Relaxed structures: Pm-3m SmRh(110) on R-3m Ba3Nb2O8(01-15)

4 cells of SmRh(110) on 1 of Ba3Nb2O8(01-15), with [1-11] along [2-1-10]; the film is strained by +4.0% and −4.9% in the plane and +1.0% along its normal. The learned potential PET-MAD placed the film on the substrate, for up to three pairs of terminations. DFT then relaxed up to 6 Å on each side of the interface, with the rest of the substrate held and the rest of the film rigid, and the same atoms of each slab alone.

The interface (18 Ba, 12 Nb, 48 O, 20 Rh and 20 Sm atoms), relaxed in r2SCAN+rVV10:
118
Lattice="6.0061 0 0 -3.003 11.2157 0 0 0 44.8" pbc="T T F"
O 5.446 1.07 7.221
O 4.572 4.498 7.407
O 1.703 4.221 7.67
O 2.743 9.28 7.864
Ba 3.322 2.288 8.316
Ba 3.075 6.523 8.279
Nb 0.086 4.66 8.41
Nb 2.984 11.062 8.432
Ba 0.1 9.059 8.599
O 0.213 6.502 8.743
O 1.752 0.112 9.018
O 4.757 0.196 9.785
O -0.259 3.798 10.018
O 2.897 5.455 10.538
O -1.627 8.283 10.459
O 1.304 8.54 10.805
O 2.926 2.377 11.059
Nb 2.972 8.651 11.617
Ba -0.031 1.906 11.721
Ba -0.015 6.319 11.703
Ba -0.054 10.879 11.742
Nb 2.993 4.097 11.783
O 3.205 10.375 12.258
O 1.495 4.31 12.843
O 4.511 4.31 12.843
O 3.003 7.5 13.05
O 0 9.221 13.686
O 1.495 1.195 13.893
O 4.511 1.195 13.893
O 0 6.311 14.486
Nb 3.003 1.472 14.928
Ba 0 3.65 15.007
Ba 3.003 5.875 15.03
Ba 3.003 10.37 15.018
Nb 0 8.054 15.108
O 3.003 3.214 15.55
O -1.508 8.33 16.144
O 1.508 8.33 16.144
O 3.003 0.304 16.35
O 0 2.025 16.987
O 1.508 5.215 17.193
O 4.498 5.215 17.193
O 3.003 10.332 17.787
Nb 0 5.492 18.229
Ba 3.003 3.175 18.319
Ba 3.003 7.67 18.308
Ba 0 9.896 18.33
Nb 0 0.858 18.409
O 0 7.234 18.851
O 1.508 1.135 19.444
O 4.498 1.135 19.444
O 0 4.325 19.651
O 3.003 6.046 20.287
O -1.495 9.236 20.494
O 1.495 9.236 20.494
O 2.911 3.179 21.143
Nb 3.006 9.506 21.513
Ba -0.001 2.706 21.586
Ba 0.002 7.233 21.619
Ba 2.97 0.46 21.738
Nb 3.018 4.931 21.745
O -0.007 0.051 22.109
O 4.615 5.171 22.648
O 1.574 5.348 22.847
O 3.001 8.288 22.869
O 4.405 1.998 23.662
O 1.456 2.19 23.868
O -0.362 10.2 24.015
Ba 5.94 0.066 24.756
Ba 0.042 4.361 24.845
Nb 3.036 2.389 24.85
Ba 2.934 6.796 25.01
O -0.402 7.275 25.306
O 3.371 4.141 25.365
Nb -0.111 9.126 25.569
O 1.769 9.143 25.647
O 3.4 1.399 26.389
O -1.574 10.061 26.542
Sm 3.595 3.783 27.821
Sm 1.604 0.924 27.947
Sm -0.091 6.542 27.913
Sm 2.443 9.3 27.883
Rh 0.547 3.733 28.027
Rh 4.784 0.82 28.174
Rh 2.923 6.513 28.288
Rh -0.482 9.274 28.255
Sm -0.42 2.41 30.393
Rh 2.592 2.375 30.384
Sm 1.782 5.149 30.436
Rh -1.196 5.177 30.415
Rh 1.081 7.988 30.421
Rh -2.549 10.799 30.439
Sm -1.909 7.963 30.501
Sm 0.45 10.819 30.463
Sm 1.451 1.019 32.902
Rh 4.454 1.019 32.902
Rh 0.7 3.823 32.902
Sm 3.703 3.823 32.902
Sm -0.051 6.627 32.902
Rh 2.952 6.627 32.902
Rh -0.801 9.431 32.902
Sm 2.202 9.431 32.902
Sm -0.422 2.425 35.259
Rh 2.578 2.421 35.345
Rh -1.175 5.225 35.345
Sm 1.83 5.229 35.259
Sm -1.923 8.033 35.259
Rh 1.077 8.028 35.345
Rh -2.677 10.832 35.345
Sm 0.329 10.837 35.259
Rh 4.462 1.018 37.398
Rh 0.708 3.822 37.398
Rh 2.96 6.626 37.398
Rh -0.794 9.43 37.398
Sm 1.452 1.024 37.722
Sm 3.704 3.828 37.722
Sm -0.05 6.632 37.722
Sm 2.203 9.436 37.722

The slab of R-3m Ba3Nb2O8(01-15) alone (18 Ba, 12 Nb and 48 O atoms), relaxed in r2SCAN+rVV10:
78
Lattice="6.0061 0 0 -3.003 11.2157 0 0 0 32" pbc="T T F"
O 5.446 1.07 6.55
O 4.572 4.498 6.737
O 1.703 4.221 7
O 2.743 9.28 7.194
Ba 3.322 2.288 7.645
Ba 3.075 6.523 7.608
Nb 0.086 4.66 7.739
Nb 2.984 11.062 7.761
Ba 0.1 9.059 7.928
O 0.213 6.502 8.072
O 1.752 0.112 8.347
O 4.757 0.196 9.114
O -0.259 3.798 9.347
O -1.627 8.283 9.789
O 2.897 5.455 9.867
O 1.304 8.54 10.134
O 2.926 2.377 10.388
Nb 2.972 8.651 10.947
Ba -0.031 1.906 11.05
Ba -0.015 6.319 11.032
Nb 2.993 4.097 11.112
Ba -0.054 10.879 11.071
O 3.205 10.375 11.587
O 1.495 4.31 12.172
O 4.511 4.31 12.172
O 3.003 7.5 12.379
O 0 9.221 13.016
O 1.495 1.195 13.222
O 4.511 1.195 13.222
O 0 6.311 13.816
Nb 3.003 1.472 14.258
Ba 0 3.65 14.336
Ba 3.003 10.37 14.348
Ba 3.003 5.875 14.359
Nb 0 8.054 14.437
O 3.003 3.214 14.88
O -1.508 8.33 15.473
O 1.508 8.33 15.473
O 3.003 0.304 15.68
O 0 2.025 16.316
O 1.508 5.215 16.523
O 4.498 5.215 16.523
O 3.003 10.332 17.116
Ba 3.003 3.175 17.648
Nb 0 5.492 17.558
Ba 3.003 7.67 17.637
Nb 0 0.858 17.738
Ba 0 9.896 17.659
O 0 7.234 18.18
O 1.508 1.135 18.773
O 4.498 1.135 18.773
O 0 4.325 18.98
O 3.003 6.046 19.616
O -1.495 9.236 19.823
O 1.495 9.236 19.823
O 2.813 3.173 20.416
Ba 3.025 0.421 20.943
Ba 0.054 2.67 20.922
Nb 3.012 9.449 20.878
Nb 3.03 4.899 21.049
Ba 0.006 7.226 20.961
O -2.91 11.171 21.593
O -1.32 5.016 21.881
O 3.123 8.089 22.118
O 1.611 5.252 22.194
O 0.31 9.732 22.648
O 4.253 2.123 22.876
O 1.254 2.216 23.624
O -0.206 7.041 23.933
Ba -0.091 4.475 24.068
Nb 3.021 2.49 24.223
Ba 5.67 0.05 24.327
Nb -0.076 8.883 24.257
Ba 2.94 7.028 24.383
O 3.271 4.265 24.787
O -1.701 9.337 24.97
O 1.425 9.06 25.277
O 3.539 1.273 25.444

The strained slab of Pm-3m SmRh(110) alone (20 Rh and 20 Sm atoms), relaxed in r2SCAN+rVV10:
40
Lattice="6.0061 0 0 -3.003 11.2157 0 0 0 23.04" pbc="T T F"
Sm 1.464 0.995 6.487
Sm 3.716 3.799 6.487
Sm -0.038 6.603 6.487
Sm 2.215 9.407 6.487
Rh 4.468 0.995 6.926
Rh 0.714 3.799 6.926
Rh 2.966 6.603 6.926
Rh -0.788 9.407 6.926
Rh 2.59 2.397 8.998
Rh -1.163 5.201 8.998
Rh 1.089 8.005 8.998
Rh -2.665 10.809 8.998
Sm -0.413 2.397 9.072
Sm 1.839 5.201 9.072
Sm -1.914 8.005 9.072
Sm 0.338 10.809 9.072
Sm 1.464 0.995 11.52
Rh 4.467 0.995 11.52
Rh 0.713 3.799 11.52
Sm 3.716 3.799 11.52
Sm -0.038 6.603 11.52
Rh 2.965 6.603 11.52
Rh -0.788 9.407 11.52
Sm 2.215 9.407 11.52
Sm -0.409 2.401 13.877
Sm 1.843 5.205 13.877
Sm -1.911 8.009 13.877
Sm 0.342 10.813 13.877
Rh 2.591 2.397 13.963
Rh -1.163 5.2 13.963
Rh 1.09 8.004 13.963
Rh -2.664 10.808 13.963
Rh 4.474 0.994 16.016
Rh 0.721 3.798 16.016
Rh 2.973 6.602 16.016
Rh -0.781 9.406 16.016
Sm 1.465 1 16.34
Sm 3.717 3.804 16.34
Sm -0.037 6.608 16.34
Sm 2.216 9.412 16.34
